Relaxed surfaces of Sc2NiGa8 (P4/mmm)

Miller indices refer to the conventional cell with roughly a = 4.2 Å, c = 10.4 Å. A slab's termination, or an adsorbate's site, needn't be the most stable one. Unless it was free, the lattice is the bulk crystal's, which may come from another functional.

A (113) slab (40 Ga, 5 Ni and 10 Sc atoms), relaxed in r2SCAN:
55
Lattice="5.8098 0 0 2.9049 13.7196 0 0 0 24.4524" pbc="T T F"
Ga 4.319 13.694 7.295
Ga 7.301 13.694 7.295
Ga 2.905 2.474 7.397
Ga 1.492 4.954 7.528
Ga 4.318 4.954 7.528
Sc 5.81 2.451 7.655
Ga 5.81 7.561 7.718
Ga 4.336 9.983 7.771
Ga 7.284 9.983 7.771
Ni 5.81 11.916 7.853
Sc 2.905 7.499 7.953
Ga 4.328 11.904 9.661
Ga 7.292 11.904 9.661
Ga 5.81 0.621 9.794
Sc 2.905 0.654 9.888
Ga 1.504 3.174 9.916
Ga 4.306 3.174 9.916
Ni 2.905 9.994 10.031
Ga 2.905 5.656 10.092
Sc 5.81 5.632 10.169
Ga 4.421 8.136 10.19
Ga 7.199 8.136 10.19
Ga 4.339 10.091 11.964
Ga 7.28 10.091 11.964
Sc 2.905 12.544 12.088
Ga 5.81 12.525 12.06
Ga 1.452 1.324 12.226
Ga 4.357 1.324 12.226
Ni 5.81 8.184 12.226
Sc 2.905 3.824 12.364
Ga 5.81 3.843 12.393
Ga 1.471 6.277 12.488
Ga 4.339 6.277 12.488
Ga 4.421 8.232 14.262
Ga 7.199 8.232 14.262
Sc 5.81 10.736 14.283
Ni 2.905 6.373 14.421
Ga 2.905 10.712 14.36
Ga 4.306 13.194 14.537
Ga 7.314 13.194 14.537
Sc 5.81 1.994 14.565
Ga 2.905 2.027 14.659
Ga 1.482 4.464 14.792
Ga 4.328 4.464 14.792
Sc 2.905 8.869 16.499
Ni 5.81 4.452 16.599
Ga 1.474 6.385 16.681
Ga 4.336 6.385 16.681
Ga 5.81 8.807 16.735
Sc 2.905 0.197 16.798
Ga 4.318 11.414 16.924
Ga 7.302 11.414 16.924
Ga 5.81 0.174 17.056
Ga 1.491 2.674 17.157
Ga 4.319 2.674 17.157

A (112) slab (64 Ga, 8 Ni and 16 Sc atoms), relaxed in r2SCAN:
88
Lattice="11.6196 0 0 0 12.0845 0 0 0 25.0887" pbc="T T F"
Ni 0 11.854 7.737
Ga 1.525 10.088 7.907
Ga 10.095 10.088 7.907
Ga 4.479 10.014 8.121
Ga 7.141 10.014 8.121
Ga 5.81 7.627 8.202
Ga 0 7.731 8.182
Ga 1.468 5.213 8.549
Ga 10.152 5.213 8.549
Sc 2.9 7.698 8.487
Sc 8.72 7.698 8.487
Ga 4.332 5.225 8.584
Ga 7.287 5.225 8.584
Ga 2.94 2.853 8.821
Ga 8.68 2.853 8.821
Sc 0 2.774 9.005
Sc 5.81 2.855 9.125
Ga 4.448 0.426 9.199
Ga 7.171 0.426 9.199
Ga 1.622 0.47 9.191
Ga 9.998 0.47 9.191
Ni 3.013 10.713 9.987
Ni 8.607 10.713 9.987
Ga 1.419 8.881 10.509
Ga 10.201 8.881 10.509
Ga 4.406 8.807 10.627
Ga 7.213 8.807 10.627
Sc 0 6.405 11.004
Ga 2.901 6.41 10.953
Ga 8.718 6.41 10.953
Sc 5.81 6.37 11.122
Ga 1.497 3.933 11.163
Ga 4.311 3.94 11.225
Ga 7.309 3.94 11.225
Ga 10.122 3.933 11.163
Ga 0 1.441 11.457
Sc 2.914 1.455 11.634
Ga 5.81 1.467 11.581
Sc 8.706 1.455 11.634
Ga 1.482 11.14 11.818
Ga 10.137 11.14 11.818
Ga 4.377 11.12 11.916
Ga 7.242 11.12 11.916
Ni 0 9.322 12.473
Ni 5.81 9.26 12.615
Ga 1.433 7.462 13.173
Ga 10.187 7.462 13.173
Ga 4.328 7.442 13.271
Ga 7.292 7.442 13.271
Ga 0 5.032 13.507
Sc 2.896 5.043 13.454
Sc 8.724 5.043 13.454
Ga 5.81 5.057 13.632
Ga 1.499 2.558 13.864
Ga 4.313 2.565 13.926
Ga 7.307 2.565 13.926
Ga 10.12 2.558 13.864
Sc 0 0.128 13.966
Ga 2.908 0.088 14.136
Sc 5.81 0.093 14.084
Ga 8.711 0.088 14.136
Ga 1.403 9.776 14.461
Ga 10.216 9.776 14.461
Ga 4.391 9.702 14.579
Ga 7.229 9.702 14.579
Ni 2.797 7.869 15.102
Ni 8.822 7.869 15.102
Ga 4.188 6.028 15.898
Ga 7.432 6.028 15.898
Ga 1.361 6.072 15.889
Ga 10.258 6.072 15.889
Sc 0 3.643 15.963
Sc 5.81 3.724 16.084
Ga 2.87 3.646 16.268
Ga 8.75 3.646 16.268
Ga 1.478 1.273 16.505
Ga 4.342 1.285 16.54
Ga 7.278 1.285 16.54
Ga 10.142 1.273 16.505
Sc 2.91 10.885 16.602
Sc 8.71 10.885 16.602
Ga 5.81 10.851 16.906
Ga 0 10.955 16.887
Ga 1.331 8.568 16.967
Ga 10.289 8.568 16.967
Ga 4.285 8.495 17.181
Ga 7.334 8.495 17.181
Ni 5.81 6.728 17.352

A (100) slab (24 Ga, 3 Ni and 6 Sc atoms), relaxed in r2SCAN with the first 11 atoms held:
33
Lattice="4.1082 0 0 0 10.5962 0 0 0 25.1704" pbc="T T F"
Ni 0 0 11.558
Ga 2.054 1.311 11.558
Sc 0 3.294 11.558
Ga 2.054 5.298 11.558
Sc 0 7.302 11.558
Ga 2.054 9.285 11.558
Ga 0 1.311 13.612
Ga 2.054 3.23 13.612
Ga 0 5.298 13.612
Ga 2.054 7.366 13.612
Ga 0 9.285 13.612
Ga 2.054 1.295 7.28
Ga 2.054 9.301 7.28
Ni 0 0 7.543
Sc 0 3.246 7.506
Ga 2.054 5.298 7.485
Sc 0 7.35 7.506
Ga 0 1.318 9.494
Ga 2.054 3.266 9.473
Ga 0 5.298 9.485
Ga 2.054 7.33 9.473
Ga 0 9.278 9.494
Sc 0 3.271 15.601
Sc 0 7.325 15.601
Ni 0 0 15.651
Ga 2.054 1.308 15.762
Ga 2.054 5.298 15.77
Ga 2.054 9.289 15.762
Ga 2.054 3.191 17.821
Ga 0 5.298 17.814
Ga 2.054 7.405 17.821
Ga 0 1.304 17.873
Ga 0 9.293 17.873

A (101) slab (48 Ga, 6 Ni and 12 Sc atoms), relaxed in r2SCAN:
66
Lattice="8.2163 0 0 0 11.3647 0 0 0 26.3911" pbc="T T F"
Ga 2.054 4.836 7.663
Ga 4.128 0.438 7.847
Ga 8.196 0.438 7.847
Sc 0.117 6.836 8.291
Sc 3.991 6.836 8.291
Ga 2.054 2.224 8.496
Ga 6.162 2.208 8.6
Ga 6.162 8.699 8.641
Ga 2.054 8.802 8.614
Ga 4.196 4.015 9.08
Ga 8.129 4.015 9.08
Ni 4.119 9.857 9.342
Ni 8.206 9.857 9.342
Ga 2.054 11.135 9.762
Ga 6.162 11.101 9.786
Ga 6.162 6.042 9.964
Ga 2.054 6.145 10.171
Sc 4.121 1.558 10.681
Sc 8.204 1.558 10.681
Ga 4.126 7.906 10.796
Ga 8.198 7.906 10.796
Ga 2.054 3.52 11.02
Ga 6.162 3.453 11.245
Ga 0.008 10.341 11.725
Ga 4.1 10.341 11.725
Sc 4.129 5.312 11.994
Sc 8.195 5.312 11.994
Ga 2.054 0.779 12.442
Ga 6.162 0.776 12.477
Ga 2.054 7.166 12.729
Ga 6.162 7.175 12.655
Ga 0 2.712 13.196
Ga 4.108 2.712 13.196
Ni 0 8.395 13.196
Ni 4.108 8.395 13.196
Ga 2.054 9.614 13.736
Ga 6.162 9.624 13.662
Ga 2.054 4.649 13.914
Ga 6.162 4.645 13.949
Sc 0.021 0.113 14.397
Sc 4.087 0.113 14.397
Ga 4.116 6.448 14.666
Ga 8.208 6.448 14.666
Ga 2.054 1.971 15.146
Ga 6.162 1.904 15.371
Ga 0.018 8.883 15.595
Ga 4.09 8.883 15.595
Sc 0.012 3.866 15.71
Sc 4.096 3.866 15.71
Ga 6.162 10.644 16.221
Ga 2.054 10.748 16.427
Ga 2.054 5.688 16.605
Ga 6.162 5.655 16.629
Ni 0.01 6.932 17.049
Ni 4.098 6.932 17.049
Ga 0.088 1.409 17.311
Ga 4.02 1.409 17.311
Ga 2.054 3.217 17.791
Ga 6.162 7.987 17.777
Ga 2.054 8.09 17.75
Ga 6.162 3.2 17.895
Sc 4.225 9.953 18.1
Sc 8.099 9.953 18.1
Ga 0.02 4.987 18.544
Ga 4.088 4.987 18.544
Ga 6.162 0.589 18.728
